Relaxed structures from a DFT study of a vacancy of O at the 180° domain wall on (010) in polar orthorhombic (Pca21) HfO2

They can include metastable forms and reference structures, such as a clean host or a free molecule. Learned potentials proposed many of the starting structures, and made any amorphous part.

The defect with the wall at one place (Hf112O223), relaxed in r2SCAN+rVV10:
335
Lattice="10.0866 5.2312 0 0 10.4624 0 0.0001 0.0002 35.0619" pbc="T T T"
O 1.25 1.249 0.228
O 1.25 6.48 0.228
O 6.293 6.48 0.229
O 3.772 6.599 0.228
O 8.815 6.6 0.228
O 6.293 11.711 0.228
O 3.772 11.831 0.228
O 8.815 11.831 0.228
Hf 0.028 2.797 1.155
Hf 5.071 2.797 1.155
Hf 2.549 5.052 1.155
Hf 7.593 5.052 1.155
Hf 0.028 8.028 1.155
Hf 5.071 8.028 1.155
Hf 2.549 10.283 1.155
Hf 7.592 10.283 1.155
O 1.901 3.282 2.112
O 4.422 4.566 2.112
O 1.901 8.513 2.112
O 6.944 8.513 2.113
O 4.422 9.798 2.112
O 9.466 9.798 2.113
O 6.944 13.744 2.112
O 9.466 15.029 2.112
O 1.909 5.9 2.886
O 6.953 5.9 2.886
O 4.431 7.18 2.886
O 9.474 7.18 2.886
O 1.909 11.131 2.886
O 6.953 11.131 2.886
O 4.431 12.411 2.886
O 9.474 12.411 2.886
Hf 0.046 0.176 3.843
Hf 2.567 2.441 3.843
Hf 0.046 5.408 3.843
Hf 5.089 5.408 3.843
Hf 2.567 7.672 3.843
Hf 7.611 7.672 3.843
Hf 5.089 10.639 3.843
Hf 7.611 12.903 3.843
O 3.826 3.855 4.792
O 1.304 3.994 4.792
O 6.347 3.994 4.792
O 3.825 9.086 4.792
O 8.869 9.085 4.792
O 1.304 9.225 4.792
O 6.347 9.225 4.792
O 8.869 14.317 4.792
O 1.304 1.378 5.219
O 3.826 6.47 5.219
O 8.869 6.47 5.219
O 1.304 6.609 5.219
O 6.347 6.61 5.219
O 3.825 11.701 5.219
O 8.869 11.701 5.219
O 6.347 11.841 5.219
Hf 0.045 2.792 6.167
Hf 5.089 2.792 6.167
Hf 2.567 5.056 6.167
Hf 7.611 5.056 6.167
Hf 0.045 8.023 6.167
Hf 5.089 8.023 6.167
Hf 2.567 10.287 6.167
Hf 7.61 10.287 6.167
O 1.909 3.285 7.125
O 4.43 4.564 7.125
O 1.909 8.516 7.125
O 6.952 8.516 7.125
O 4.43 9.795 7.125
O 9.474 9.795 7.125
O 6.952 13.747 7.125
O 9.473 15.026 7.125
O 1.9 5.897 7.899
O 6.943 5.897 7.898
O 4.421 7.182 7.899
O 9.464 7.182 7.898
O 1.899 11.129 7.898
O 6.943 11.128 7.898
O 4.421 12.413 7.898
O 9.465 12.413 7.898
Hf 0.026 0.181 8.856
Hf 2.548 2.436 8.855
Hf 0.026 5.412 8.855
Hf 5.069 5.412 8.855
Hf 2.548 7.667 8.855
Hf 7.591 7.667 8.855
Hf 5.069 10.643 8.855
Hf 7.591 12.899 8.855
O 1.248 3.864 9.783
O 6.292 3.864 9.782
O 3.77 3.984 9.783
O 1.248 9.095 9.783
O 6.292 9.095 9.783
O 3.77 9.215 9.783
O 8.813 9.215 9.783
O 8.813 14.446 9.783
O 1.278 1.368 10.236
O 3.799 6.48 10.236
O 8.843 6.48 10.236
O 1.278 6.599 10.236
O 6.321 6.599 10.236
O 3.799 11.711 10.236
O 8.843 11.711 10.236
O 6.321 11.83 10.236
Hf 5.022 2.796 11.162
Hf 2.5 5.052 11.162
Hf 7.543 5.052 11.162
Hf 5.022 8.027 11.162
Hf 10.065 8.027 11.163
Hf 2.5 10.283 11.163
Hf 7.543 10.283 11.162
Hf 10.065 13.258 11.163
O 3.15 3.283 12.122
O 0.629 4.564 12.122
O 5.672 4.565 12.121
O 3.15 8.515 12.122
O 8.194 8.514 12.122
O 0.629 9.795 12.123
O 5.672 9.796 12.122
O 8.193 13.745 12.122
O 0.618 1.947 12.893
O 3.139 5.901 12.892
O 8.183 5.901 12.892
O 0.617 7.178 12.893
O 5.661 7.178 12.891
O 3.139 11.132 12.893
O 8.183 11.131 12.892
O 5.661 12.409 12.892
Hf 5 5.406 13.85
Hf 2.477 7.673 13.85
Hf 7.521 7.672 13.85
Hf 4.999 10.637 13.85
Hf 7.522 12.904 13.85
Hf 2.478 2.442 13.85
Hf 10.043 5.406 13.851
Hf 10.043 10.637 13.85
O 1.219 3.849 14.807
O 6.263 3.849 14.805
O 3.741 3.999 14.806
O 1.219 9.08 14.808
O 6.262 9.08 14.806
O 3.74 9.23 14.807
O 8.784 9.229 14.807
O 8.784 14.46 14.806
O 1.219 1.231 15.224
O 1.22 6.462 15.224
O 6.263 6.462 15.222
O 3.742 6.617 15.222
O 8.785 6.616 15.223
O 6.264 11.693 15.222
O 3.741 11.848 15.224
O 8.785 11.847 15.224
Hf 5.004 2.788 16.178
Hf 2.482 5.061 16.179
Hf 7.524 5.06 16.178
Hf 5.003 8.019 16.179
Hf 10.046 8.019 16.179
Hf 2.481 10.291 16.179
Hf 7.524 10.29 16.179
Hf 10.046 13.248 16.181
O 3.166 3.303 17.158
O 0.648 4.543 17.16
O 5.687 4.547 17.155
O 3.166 8.534 17.161
O 8.211 8.533 17.161
O 0.642 9.776 17.159
O 5.686 9.778 17.157
O 8.206 13.762 17.155
O 0.641 1.929 17.889
O 3.163 5.921 17.885
O 8.207 5.915 17.888
O 0.64 7.162 17.891
O 5.689 7.163 17.884
O 3.157 11.149 17.888
O 8.207 11.145 17.888
O 5.683 12.392 17.885
Hf 2.476 2.451 18.862
Hf 4.999 5.406 18.861
Hf 10.041 5.403 18.864
Hf 2.476 7.681 18.868
Hf 7.524 7.676 18.869
Hf 4.995 10.631 18.865
Hf 10.044 10.627 18.867
Hf 7.521 12.904 18.861
O 1.214 3.837 19.836
O 6.26 3.841 19.823
O 3.739 4.009 19.822
O 1.214 9.077 19.833
O 6.26 9.071 19.827
O 3.734 9.244 19.832
O 8.787 9.232 19.835
O 8.78 14.464 19.822
O 1.206 1.239 20.25
O 1.214 6.449 20.24
O 6.257 6.458 20.232
O 3.736 6.624 20.233
O 8.78 6.616 20.24
O 6.26 11.686 20.232
O 3.734 11.857 20.232
O 8.783 11.852 20.235
Hf 5.003 2.784 21.193
Hf 2.484 5.056 21.193
Hf 7.516 5.058 21.189
Hf 4.996 8.021 21.2
Hf 10.057 7.994 21.221
Hf 2.47 10.313 21.212
Hf 7.523 10.288 21.195
Hf 10.041 13.248 21.192
O 3.164 3.292 22.161
O 0.663 4.491 22.203
O 5.683 4.542 22.171
O 3.158 8.541 22.177
O 8.222 8.529 22.171
O 0.632 9.804 22.174
O 5.691 9.776 22.176
O 8.213 13.765 22.173
O 3.171 5.917 22.897
O 8.201 5.906 22.902
O 0.648 7.153 22.891
O 5.697 7.163 22.897
O 8.219 11.145 22.898
O 3.175 11.154 22.911
O 5.695 12.39 22.898
Hf 2.489 2.445 23.87
Hf 5.011 5.408 23.879
Hf 10.03 5.405 23.868
Hf 2.484 7.674 23.88
Hf 7.55 7.674 23.879
Hf 5.013 10.633 23.886
Hf 10.05 10.631 23.884
Hf 7.527 12.907 23.88
O 1.224 3.838 24.839
O 6.266 3.844 24.838
O 3.748 4.013 24.84
O 1.222 9.066 24.838
O 6.273 9.073 24.839
O 3.746 9.237 24.838
O 8.788 9.241 24.848
O 8.783 14.464 24.841
O 1.22 1.227 25.176
O 1.222 6.455 25.246
O 6.268 6.46 25.249
O 3.745 6.623 25.247
O 8.788 11.851 25.249
O 8.784 6.61 25.266
O 6.268 11.692 25.25
O 3.744 11.848 25.259
Hf 5.004 2.789 26.209
Hf 2.486 5.06 26.209
Hf 7.525 5.059 26.213
Hf 5.009 8.019 26.207
Hf 10.048 8.02 26.197
Hf 2.48 10.294 26.198
Hf 7.527 10.293 26.214
Hf 10.049 13.25 26.208
O 3.17 3.303 27.186
O 0.647 4.546 27.185
O 5.69 4.547 27.189
O 3.167 8.538 27.183
O 8.217 8.533 27.19
O 0.643 9.786 27.176
O 5.693 9.777 27.188
O 8.215 13.764 27.191
O 0.66 1.922 27.894
O 3.171 5.919 27.915
O 8.209 5.916 27.923
O 0.65 7.163 27.914
O 5.69 7.164 27.917
O 3.168 11.146 27.914
O 8.214 11.15 27.919
O 5.691 12.394 27.916
Hf 2.486 2.442 28.89
Hf 5.008 5.405 28.896
Hf 10.049 5.404 28.89
Hf 2.487 7.678 28.891
Hf 7.528 7.678 28.895
Hf 5.005 10.636 28.893
Hf 10.052 10.635 28.893
Hf 7.529 12.908 28.897
O 1.224 3.845 29.847
O 3.746 4.002 29.849
O 1.224 9.08 29.846
O 6.268 3.848 29.851
O 6.267 9.079 29.851
O 3.745 9.233 29.85
O 8.789 9.234 29.851
O 8.79 14.464 29.851
O 1.221 1.235 30.261
O 1.224 6.466 30.266
O 6.267 6.466 30.27
O 3.745 6.615 30.267
O 8.789 6.616 30.267
O 6.265 11.697 30.268
O 3.744 11.846 30.267
O 8.788 11.846 30.269
Hf 5.003 2.792 31.222
Hf 2.482 5.058 31.221
Hf 7.526 5.058 31.222
Hf 5.003 8.023 31.223
Hf 10.047 8.023 31.222
Hf 2.48 10.29 31.221
Hf 7.525 10.29 31.222
Hf 10.048 13.254 31.221
O 3.142 3.286 32.18
O 0.621 4.564 32.18
O 5.665 4.563 32.181
O 3.141 8.518 32.18
O 8.186 8.517 32.181
O 0.621 9.796 32.179
O 5.664 9.794 32.182
O 8.187 13.748 32.181
O 0.632 1.949 32.95
O 3.153 5.899 32.95
O 3.153 11.131 32.95
O 8.196 5.9 32.951
O 0.631 7.181 32.951
O 5.674 7.181 32.952
O 8.196 11.13 32.952
O 5.674 12.413 32.951
Hf 2.503 2.437 33.909
Hf 5.024 5.412 33.91
Hf 10.067 5.412 33.91
Hf 2.502 7.668 33.909
Hf 7.546 7.669 33.91
Hf 5.024 10.643 33.91
Hf 10.067 10.643 33.909
Hf 7.546 12.899 33.91
O 3.801 3.865 34.837
O 1.279 3.984 34.837
O 6.323 3.984 34.837
O 3.801 9.096 34.837
O 8.845 9.096 34.837
O 1.28 9.215 34.836
O 6.323 9.215 34.837
O 8.845 14.328 34.837

The defect with the wall at one place (Hf112O223), relaxed in r2SCAN+rVV10:
335
Lattice="10.0866 5.2312 0 0 10.4624 0 0.0001 0.0002 35.0619" pbc="T T T"
O 1.304 1.249 0.227
O 1.304 6.48 0.227
O 6.347 6.48 0.227
O 3.825 6.599 0.226
O 8.869 6.599 0.227
O 6.347 11.711 0.226
O 3.825 11.83 0.226
O 8.869 11.83 0.227
Hf 0.081 2.796 1.153
Hf 5.124 2.796 1.153
Hf 2.603 5.052 1.153
Hf 7.646 5.052 1.153
Hf 0.081 8.027 1.153
Hf 5.124 8.027 1.153
Hf 2.603 10.283 1.153
Hf 7.646 10.283 1.153
O 1.952 3.283 2.112
O 4.474 4.564 2.113
O 1.952 8.514 2.113
O 6.996 8.514 2.113
O 4.474 9.796 2.112
O 9.517 9.795 2.113
O 6.996 13.745 2.112
O 9.517 15.027 2.113
O 1.963 5.9 2.883
O 7.007 5.9 2.883
O 4.485 7.178 2.882
O 9.528 7.178 2.883
O 1.963 11.131 2.883
O 7.007 11.132 2.883
O 4.484 12.409 2.882
O 9.528 12.409 2.883
Hf 0.102 0.174 3.841
Hf 2.624 2.441 3.841
Hf 0.103 5.405 3.841
Hf 5.146 5.406 3.841
Hf 2.624 7.672 3.841
Hf 7.668 7.673 3.841
Hf 5.146 10.637 3.84
Hf 7.668 12.904 3.841
O 3.883 3.849 4.797
O 1.361 3.997 4.797
O 6.405 3.999 4.797
O 3.882 9.08 4.795
O 8.926 9.08 4.797
O 1.361 9.229 4.796
O 6.404 9.23 4.796
O 8.927 14.31 4.798
O 1.361 1.385 5.214
O 3.882 6.462 5.213
O 8.926 6.462 5.214
O 1.361 6.615 5.214
O 6.404 6.616 5.214
O 3.882 11.693 5.212
O 8.926 11.693 5.214
O 6.404 11.848 5.213
Hf 0.099 2.787 6.17
Hf 5.143 2.788 6.17
Hf 2.621 5.059 6.17
Hf 7.665 5.06 6.17
Hf 0.099 8.016 6.171
Hf 5.142 8.018 6.168
Hf 2.621 10.291 6.168
Hf 7.663 10.292 6.17
O 4.459 4.547 7.148
O 1.939 8.531 7.146
O 6.978 8.534 7.148
O 4.458 9.778 7.146
O 9.503 15.007 7.15
O 1.934 3.301 7.151
O 9.497 9.774 7.151
O 6.979 13.765 7.152
O 1.937 5.913 7.878
O 6.987 5.919 7.878
O 4.461 7.161 7.876
O 9.503 7.16 7.878
O 1.937 11.147 7.878
O 6.982 11.152 7.875
O 4.456 12.394 7.875
O 9.504 12.393 7.881
Hf 0.104 0.172 8.854
Hf 2.62 2.445 8.86
Hf 0.101 5.395 8.859
Hf 5.15 5.4 8.856
Hf 2.624 7.672 8.851
Hf 7.669 7.682 8.854
Hf 5.146 10.637 8.851
Hf 7.669 12.912 8.859
O 3.885 3.839 9.818
O 1.359 4 9.825
O 6.411 4.013 9.823
O 3.885 9.072 9.813
O 8.931 9.067 9.826
O 1.365 9.233 9.812
O 6.406 9.241 9.812
O 8.931 14.308 9.823
O 1.364 1.384 10.23
O 3.885 6.454 10.222
O 8.939 6.47 10.239
O 1.362 6.62 10.225
O 6.411 6.626 10.222
O 3.887 11.689 10.222
O 8.931 11.68 10.23
O 6.408 11.855 10.223
Hf 0.088 2.762 11.214
Hf 5.15 2.79 11.189
Hf 2.622 5.056 11.185
Hf 7.675 5.082 11.203
Hf 0.104 8.017 11.182
Hf 5.142 8.014 11.184
Hf 2.628 10.289 11.179
Hf 7.661 10.286 11.185
O 1.922 3.297 12.162
O 4.453 4.545 12.168
O 1.933 8.533 12.163
O 6.981 8.524 12.151
O 9.482 9.722 12.194
O 4.461 9.774 12.161
O 6.987 13.773 12.168
O 9.512 15.034 12.165
O 1.925 5.914 12.887
O 6.969 5.923 12.9
O 4.451 7.159 12.889
O 1.942 11.138 12.89
O 6.973 11.148 12.887
O 4.448 12.394 12.887
O 9.496 12.384 12.881
Hf 0.115 0.174 13.859
Hf 2.597 2.443 13.869
Hf 0.096 5.401 13.875
Hf 5.133 5.402 13.877
Hf 2.618 7.676 13.869
Hf 7.657 7.676 13.861
Hf 5.135 10.639 13.869
Hf 7.662 12.906 13.871
O 3.873 3.842 14.83
O 1.358 4.011 14.838
O 6.4 4.006 14.829
O 3.88 9.074 14.829
O 8.921 9.069 14.829
O 1.363 9.234 14.833
O 6.399 9.244 14.83
O 8.924 14.298 14.828
O 3.877 6.461 15.24
O 8.925 6.459 15.165
O 1.357 6.62 15.238
O 6.402 6.617 15.25
O 3.877 11.691 15.239
O 8.923 11.686 15.237
O 6.401 11.855 15.238
O 1.362 1.38 15.255
Hf 0.098 2.79 16.188
Hf 5.137 2.788 16.197
Hf 2.619 5.061 16.206
Hf 7.666 5.063 16.19
Hf 0.097 8.019 16.198
Hf 5.141 8.021 16.2
Hf 2.62 10.29 16.204
Hf 7.659 10.291 16.2
O 1.929 3.302 17.18
O 4.453 4.546 17.179
O 1.931 8.533 17.182
O 6.976 8.535 17.177
O 4.456 9.778 17.18
O 9.499 9.778 17.175
O 6.979 13.77 17.173
O 9.503 15.018 17.166
O 1.931 5.919 17.91
O 6.977 5.916 17.904
O 4.454 7.162 17.907
O 9.486 7.154 17.884
O 1.936 11.148 17.913
O 6.974 11.151 17.905
O 4.455 12.395 17.907
O 9.496 12.396 17.905
Hf 0.097 0.173 18.881
Hf 2.618 2.446 18.886
Hf 0.094 5.404 18.883
Hf 5.141 5.404 18.884
Hf 2.617 7.677 18.888
Hf 7.66 7.674 18.882
Hf 5.138 10.637 18.887
Hf 7.659 12.909 18.882
O 3.879 3.849 19.842
O 1.357 4.003 19.842
O 6.401 4.002 19.841
O 3.878 9.08 19.842
O 8.923 9.077 19.837
O 1.356 9.234 19.842
O 6.401 9.233 19.84
O 8.922 14.311 19.837
O 1.357 1.386 20.257
O 3.881 6.466 20.259
O 8.925 6.467 20.252
O 1.358 6.615 20.259
O 6.402 6.615 20.257
O 3.879 11.698 20.26
O 8.922 11.697 20.256
O 6.401 11.847 20.258
Hf 0.1 2.792 21.213
Hf 5.143 2.792 21.214
Hf 2.621 5.059 21.213
Hf 7.666 5.059 21.212
Hf 0.099 8.023 21.212
Hf 5.143 8.023 21.214
Hf 2.62 10.29 21.213
Hf 7.665 10.289 21.212
O 1.96 3.286 22.172
O 4.482 4.564 22.172
O 1.96 8.517 22.172
O 7.004 8.517 22.171
O 4.482 9.795 22.172
O 9.525 9.796 22.17
O 7.005 13.749 22.17
O 9.525 15.027 22.17
O 1.95 5.9 22.942
O 6.993 5.9 22.941
O 4.472 7.182 22.942
O 9.514 7.181 22.941
O 1.95 11.131 22.942
O 6.993 11.131 22.941
O 4.472 12.413 22.943
O 9.515 12.413 22.941
Hf 0.078 0.181 23.9
Hf 2.6 2.438 23.901
Hf 0.079 5.413 23.9
Hf 5.122 5.412 23.901
Hf 2.6 7.669 23.901
Hf 7.643 7.668 23.9
Hf 5.122 10.644 23.901
Hf 7.644 12.9 23.9
O 1.301 3.866 24.828
O 6.345 3.865 24.827
O 3.823 3.984 24.828
O 1.301 9.097 24.828
O 6.345 9.097 24.827
O 3.823 9.216 24.828
O 8.866 9.215 24.827
O 8.866 14.447 24.827
O 1.33 1.369 25.281
O 3.852 6.481 25.281
O 8.896 6.481 25.28
O 1.33 6.6 25.281
O 6.374 6.6 25.281
O 3.852 11.712 25.281
O 8.896 11.712 25.281
O 6.374 11.831 25.281
Hf 0.032 2.797 26.208
Hf 5.075 2.797 26.208
Hf 2.553 5.053 26.208
Hf 7.597 5.052 26.207
Hf 0.032 8.028 26.208
Hf 5.075 8.028 26.208
Hf 2.553 10.284 26.208
Hf 7.597 10.284 26.207
O 3.201 3.282 27.165
O 0.68 4.567 27.165
O 5.723 4.567 27.165
O 3.201 8.514 27.165
O 8.245 8.514 27.165
O 0.68 9.798 27.165
O 5.724 9.798 27.165
O 8.245 13.745 27.165
O 0.671 1.949 27.939
O 3.193 5.9 27.939
O 8.236 5.9 27.939
O 0.671 7.18 27.939
O 5.715 7.18 27.939
O 3.193 11.131 27.939
O 8.236 11.132 27.939
O 5.715 12.411 27.939
Hf 0.014 0.177 28.896
Hf 2.535 2.441 28.896
Hf 0.014 5.408 28.896
Hf 5.057 5.408 28.896
Hf 2.535 7.672 28.896
Hf 7.578 7.672 28.895
Hf 5.057 10.639 28.896
Hf 7.579 12.903 28.896
O 1.277 3.855 29.844
O 6.32 3.855 29.844
O 3.799 3.994 29.844
O 1.277 9.086 29.844
O 6.32 9.086 29.844
O 3.799 9.225 29.844
O 8.842 9.225 29.844
O 8.842 14.456 29.844
O 1.277 1.239 30.272
O 1.277 6.47 30.272
O 6.32 6.47 30.272
O 3.799 6.61 30.272
O 8.842 6.61 30.272
O 6.32 11.701 30.272
O 3.799 11.841 30.272
O 8.842 11.841 30.272
Hf 0.014 2.792 31.22
Hf 5.057 2.792 31.22
Hf 2.536 5.056 31.22
Hf 7.579 5.056 31.22
Hf 0.014 8.023 31.22
Hf 5.058 8.023 31.22
Hf 2.536 10.288 31.22
Hf 7.579 10.288 31.22
O 3.194 3.284 32.177
O 0.672 4.564 32.177
O 5.716 4.564 32.177
O 3.194 8.515 32.177
O 8.237 8.516 32.177
O 0.672 9.795 32.177
O 5.716 9.795 32.177
O 8.237 13.747 32.177
O 0.681 1.951 32.951
O 3.203 5.897 32.951
O 8.246 5.897 32.951
O 0.681 7.182 32.951
O 5.725 7.182 32.951
O 3.203 11.129 32.951
O 8.246 11.128 32.951
O 5.725 12.413 32.951
Hf 0.034 0.181 33.908
Hf 2.555 2.436 33.908
Hf 0.033 5.412 33.908
Hf 5.077 5.412 33.908
Hf 2.555 7.667 33.908
Hf 7.598 7.667 33.908
Hf 5.077 10.643 33.908
Hf 7.598 12.899 33.908
O 3.854 3.864 34.835
O 1.333 3.984 34.835
O 6.376 3.984 34.835
O 3.855 9.095 34.835
O 8.898 9.095 34.835
O 1.333 9.215 34.835
O 6.376 9.215 34.835
O 8.898 14.326 34.835
